Relaxed crystal structures

RbZnSb (P63/mmc), relaxed in PBE:
{"group": "P6_3/mmc", "cell": {"a": 4.6, "c": 11.392}, "sites": [["Rb", "2a", 0, 0, 0], ["Zn", "2d", "1/3", "2/3", 0.75], ["Sb", "2c", "1/3", "2/3", 0.25]]}

RbZnSb (P-6m2), relaxed in PBE:
{"group": "P-6m2", "cell": {"a": 4.592, "c": 5.729}, "sites": [["Rb", "1a", 0, 0, 0], ["Zn", "1d", "1/3", "2/3", 0.5], ["Sb", "1f", "2/3", "1/3", 0.5]]}

Rb4ZnSb2 (R-3m), relaxed in PBE:
{"group": "R-3m", "cell": {"a": 6.306, "c": 29.841}, "sites": [["Rb", "6c", 0, 0, 0.2088], ["Rb", "6c", 0, 0, 0.3792], ["Zn", "3a", 0, 0, 0], ["Sb", "6c", 0, 0, 0.0842]]}

K4ZnSb2 (R-3m), relaxed in PBE:
{"group": "R-3m", "cell": {"a": 6.049, "c": 29.07}, "sites": [["K", "6c", 0, 0, 0.209], ["K", "6c", 0, 0, 0.3828], ["Zn", "3a", 0, 0, 0], ["Sb", "6c", 0, 0, 0.0862]]}

NaZnSb (P63mc), relaxed in PBE:
{"group": "P6_3mc", "cell": {"a": 4.517, "c": 9.12}, "sites": [["Na", "2a", 0, 0, 0], ["Zn", "2b", "1/3", "2/3", 0.7377], ["Sb", "2b", "1/3", "2/3", 0.2558]]}
